Relaxed structures: Cu(001) on Mo2N(101) (anti-anatase structure)

The metal film is strained to fit the substrate, and the learned potential PET-MAD placed it. DFT then relaxed the substrate's upper half and the film's two nearest planes, with the rest of the film rigid.

The interface (48 Cu, 48 Mo and 24 N atoms), relaxed in r2SCAN+rVV10:
120
Lattice="-3.1461 3.8392 0 -10.4163 -11.5177 0 0 0 28.4317" pbc="T T F"
N -9.904 -9.421 5.5
N -8.086 -5.582 5.5
N -6.269 -1.743 5.5
N -4.451 2.097 5.5
Mo -8.996 -7.499 5.693
Mo -7.178 -3.659 5.693
Mo -5.361 0.18 5.693
Mo -0.397 0.18 5.693
N -10.679 -6.705 6.407
N -8.862 -2.866 6.407
N -3.898 -2.866 6.407
N -2.081 0.973 6.407
Mo -11.544 -8.648 6.519
Mo -9.726 -4.809 6.519
Mo -4.762 -4.809 6.519
Mo -2.945 -0.969 6.519
Mo -9.121 -9.79 7.386
Mo -7.304 -5.95 7.386
Mo -5.486 -2.111 7.386
Mo -3.668 1.728 7.386
Mo -9.613 -7.211 8.244
Mo -7.795 -3.372 8.244
Mo -5.978 0.467 8.244
Mo -1.014 0.467 8.244
Mo -12.053 -8.403 9.161
N -11.258 -6.433 9.241
N -6.294 -6.433 9.241
Mo -10.236 -4.564 9.161
Mo -5.272 -4.564 9.161
N -4.476 -2.593 9.241
Mo -3.454 -0.724 9.161
N -2.659 1.246 9.241
Mo -9.771 -9.474 10.222
N -8.774 -7.596 10.17
Mo -7.953 -5.634 10.222
N -6.956 -3.756 10.17
Mo -6.135 -1.795 10.222
N -5.139 0.083 10.17
N -0.175 0.083 10.17
Mo -4.318 2.044 10.222
Mo -8.642 -2.942 11.132
Mo -1.854 0.89 11.137
Mo -10.453 -6.788 11.181
Mo -3.67 -2.973 11.178
Mo -12.701 -8.103 11.972
Mo -5.944 -4.254 11.996
Mo -4.081 -0.434 12.043
Mo -7.752 -8.069 12.059
Mo -1.758 -1.522 12.831
Mo -10.447 -9.132 12.912
Mo -8.59 -5.316 12.852
N -7.651 -3.434 12.908
Mo -6.791 -1.474 12.872
N -0.821 0.374 12.894
N -9.463 -7.3 12.976
N -5.769 0.344 12.956
Mo -6.167 -6.533 13.864
Mo -2.488 1.053 13.853
Mo -4.144 -2.628 14.012
Mo -10.978 -6.402 14.055
Mo -13.384 -7.607 14.638
Mo -6.682 -3.684 14.668
Mo -8.707 -7.805 14.87
Mo -5.009 -0.262 14.857
Mo -11.086 -9.126 15.438
Mo -1.665 -1.639 15.447
Mo -7.506 -1.299 15.41
Mo -8.566 -5.328 15.471
N -6.369 -5.445 15.616
N -2.672 2.147 15.594
N -10.525 -5.121 15.697
N -3.611 -1.345 15.706
Cu -5.076 -2.582 16.646
Cu -12.048 -6.197 16.761
Cu -0.715 0.327 17.338
Cu -6.474 -4.696 17.414
Cu -8.107 -2.898 17.373
Cu -10.399 -7.944 17.511
Cu -10.241 -4.39 17.502
Cu -6.432 -0.734 17.538
Cu -4.377 0.588 17.522
Cu -2.36 2.176 17.506
Cu -2.874 -1.366 17.63
Cu -8.595 -6.331 17.708
Cu -10.908 -9.572 19.24
Cu -12.429 -7.578 19.164
Cu -6.408 -2.841 19.161
Cu -4.079 2.362 19.246
Cu -8.835 -8.06 19.339
Cu -6.785 -6.419 19.264
Cu -10.46 -6.111 19.273
Cu -4.895 -4.776 19.282
Cu -8.391 -4.477 19.255
Cu -4.575 -1.206 19.283
Cu -2.507 0.41 19.262
Cu -2.955 -3.087 19.353
Cu -9.102 -9.72 21.057
Cu -10.675 -7.8 21.057
Cu -8.677 -6.2 21.057
Cu -6.679 -4.601 21.057
Cu -10.25 -4.281 21.057
Cu -4.681 -3.001 21.057
Cu -8.252 -2.681 21.057
Cu -2.682 -1.401 21.057
Cu -6.253 -1.081 21.057
Cu -0.684 0.198 21.057
Cu -4.255 0.518 21.057
Cu -2.257 2.118 21.057
Cu -10.888 -9.56 22.838
Cu -8.889 -7.96 22.838
Cu -12.461 -7.64 22.838
Cu -6.891 -6.36 22.838
Cu -10.463 -6.04 22.838
Cu -4.893 -4.761 22.838
Cu -8.464 -4.441 22.838
Cu -2.895 -3.161 22.838
Cu -6.466 -2.841 22.838
Cu -4.468 -1.241 22.838
Cu -2.47 0.358 22.838
Cu -4.043 2.278 22.838

The substrate's slab alone (48 Mo and 24 N atoms), relaxed in r2SCAN+rVV10:
72
Lattice="-3.1461 3.8392 0 -10.4163 -11.5177 0 0 0 28.4317" pbc="T T F"
N -9.904 -9.421 5.5
N -8.086 -5.582 5.5
N -6.269 -1.743 5.5
N -4.451 2.097 5.5
Mo -8.996 -7.499 5.693
Mo -7.178 -3.659 5.693
Mo -5.361 0.18 5.693
Mo -0.397 0.18 5.693
N -10.679 -6.705 6.407
N -8.862 -2.866 6.407
N -3.898 -2.866 6.407
N -2.081 0.973 6.407
Mo -11.544 -8.648 6.519
Mo -9.726 -4.809 6.519
Mo -4.762 -4.809 6.519
Mo -2.945 -0.969 6.519
Mo -9.121 -9.79 7.386
Mo -7.304 -5.95 7.386
Mo -5.486 -2.111 7.386
Mo -3.668 1.728 7.386
Mo -9.613 -7.211 8.244
Mo -7.795 -3.372 8.244
Mo -5.978 0.467 8.244
Mo -1.014 0.467 8.244
Mo -12.053 -8.403 9.161
N -11.258 -6.433 9.241
N -6.294 -6.433 9.241
Mo -10.236 -4.564 9.161
Mo -5.272 -4.564 9.161
N -4.476 -2.593 9.241
Mo -3.454 -0.724 9.161
N -2.659 1.246 9.241
Mo -9.771 -9.474 10.222
N -8.774 -7.596 10.17
Mo -7.953 -5.634 10.222
N -6.956 -3.756 10.17
Mo -6.135 -1.795 10.222
N -5.139 0.083 10.17
N -0.175 0.083 10.17
Mo -4.318 2.044 10.222
Mo -10.435 -6.772 11.184
Mo -8.646 -2.958 11.194
Mo -3.653 -2.933 11.184
Mo -1.865 0.883 11.193
Mo -12.687 -8.085 11.953
Mo -7.708 -8.113 12.014
Mo -5.904 -4.248 11.953
Mo -4.072 -0.434 12.016
Mo -8.473 -5.408 12.839
Mo -1.694 -1.569 12.84
N -9.442 -7.33 12.917
N -7.591 -3.492 12.908
N -5.806 0.348 12.919
N -0.812 0.348 12.909
Mo -10.482 -9.108 13.005
Mo -6.848 -1.429 13.005
Mo -10.861 -6.33 14.087
Mo -9.172 -2.973 14.1
Mo -4.079 -2.495 14.089
Mo -2.39 0.868 14.101
Mo -13.152 -7.657 14.531
Mo -6.37 -3.819 14.531
Mo -8.599 -7.769 14.73
Mo -4.961 -0.091 14.733
Mo -10.924 -9.224 15.43
N -10.109 -4.725 15.403
Mo -7.292 -1.546 15.43
N -3.332 -0.894 15.405
Mo -8.29 -5.386 15.499
Mo -1.51 -1.549 15.499
N -6.185 -5.462 15.742
N -2.549 2.218 15.742

The substrate's slab alone (48 Mo and 24 N atoms), relaxed in r2SCAN+rVV10:
72
Lattice="-3.1461 3.8392 0 -10.4163 -11.5177 0 0 0 28.4317" pbc="T T F"
N -9.904 -9.421 5.5
N -8.086 -5.582 5.5
N -6.269 -1.743 5.5
N -4.451 2.097 5.5
Mo -8.996 -7.499 5.693
Mo -7.178 -3.659 5.693
Mo -5.361 0.18 5.693
Mo -0.397 0.18 5.693
N -10.679 -6.705 6.407
N -8.862 -2.866 6.407
N -3.898 -2.866 6.407
N -2.081 0.973 6.407
Mo -11.544 -8.648 6.519
Mo -9.726 -4.809 6.519
Mo -4.762 -4.809 6.519
Mo -2.945 -0.969 6.519
Mo -9.121 -9.79 7.386
Mo -7.304 -5.95 7.386
Mo -5.486 -2.111 7.386
Mo -3.668 1.728 7.386
Mo -9.613 -7.211 8.244
Mo -7.795 -3.372 8.244
Mo -5.978 0.467 8.244
Mo -1.014 0.467 8.244
Mo -12.053 -8.403 9.161
N -11.258 -6.433 9.241
N -6.294 -6.433 9.241
Mo -10.236 -4.564 9.161
Mo -5.272 -4.564 9.161
N -4.476 -2.593 9.241
Mo -3.454 -0.724 9.161
N -2.659 1.246 9.241
Mo -9.771 -9.474 10.222
N -8.774 -7.596 10.17
Mo -7.953 -5.634 10.222
N -6.956 -3.756 10.17
Mo -6.135 -1.795 10.222
N -5.139 0.083 10.17
N -0.175 0.083 10.17
Mo -4.318 2.044 10.222
Mo -10.443 -6.773 11.166
Mo -8.626 -2.934 11.166
Mo -3.662 -2.934 11.166
Mo -1.844 0.905 11.166
Mo -12.683 -8.089 11.986
Mo -7.72 -8.089 11.986
Mo -5.902 -4.25 11.986
Mo -4.085 -0.411 11.986
Mo -10.358 -9.192 12.934
N -9.428 -7.335 12.924
Mo -8.541 -5.353 12.934
N -7.61 -3.495 12.924
Mo -6.723 -1.513 12.934
Mo -1.76 -1.514 12.934
N -5.793 0.344 12.924
N -0.829 0.344 12.924
Mo -10.961 -6.591 14.031
Mo -5.998 -6.591 14.031
Mo -4.18 -2.752 14.031
Mo -2.363 1.087 14.031
Mo -13.326 -7.723 14.633
Mo -8.363 -7.723 14.633
Mo -6.545 -3.884 14.633
Mo -4.728 -0.044 14.633
Mo -10.755 -9.126 15.431
Mo -8.938 -5.286 15.431
Mo -7.12 -1.447 15.431
Mo -2.156 -1.447 15.431
N -10.849 -5.369 15.698
N -5.885 -5.369 15.698
N -4.068 -1.53 15.698
N -2.25 2.31 15.698

The strained film alone (48 Cu atoms), relaxed in r2SCAN+rVV10:
48
Lattice="-3.1461 3.8392 0 -10.4163 -11.5177 0 0 0 28.4317" pbc="T T F"
Cu -9.59 -9.483 17.952
Cu -7.592 -7.883 17.952
Cu -11.163 -7.563 17.952
Cu -9.165 -5.964 17.952
Cu -7.167 -4.364 17.952
Cu -5.169 -2.765 17.952
Cu -8.74 -2.444 17.952
Cu -3.171 -1.165 17.952
Cu -6.742 -0.845 17.952
Cu -1.172 0.435 17.952
Cu -4.744 0.755 17.952
Cu -2.745 2.355 17.952
Cu -11.375 -9.322 19.689
Cu -9.377 -7.723 19.689
Cu -12.948 -7.403 19.689
Cu -7.379 -6.123 19.689
Cu -10.95 -5.803 19.689
Cu -5.381 -4.523 19.689
Cu -8.952 -4.203 19.689
Cu -3.383 -2.924 19.689
Cu -6.954 -2.604 19.689
Cu -1.384 -1.324 19.689
Cu -4.956 -1.004 19.689
Cu -2.957 0.596 19.689
Cu -9.589 -9.481 21.505
Cu -7.591 -7.881 21.505
Cu -11.162 -7.561 21.505
Cu -9.164 -5.962 21.505
Cu -7.166 -4.362 21.505
Cu -5.168 -2.762 21.505
Cu -8.739 -2.442 21.505
Cu -3.169 -1.163 21.505
Cu -6.741 -0.843 21.505
Cu -1.171 0.437 21.505
Cu -4.742 0.757 21.505
Cu -2.744 2.357 21.505
Cu -11.375 -9.321 23.285
Cu -9.377 -7.721 23.285
Cu -12.948 -7.401 23.285
Cu -7.378 -6.122 23.285
Cu -10.95 -5.802 23.285
Cu -5.38 -4.522 23.285
Cu -8.951 -4.202 23.285
Cu -3.382 -2.922 23.285
Cu -6.953 -2.602 23.285
Cu -1.384 -1.323 23.285
Cu -4.955 -1.003 23.285
Cu -2.957 0.597 23.285
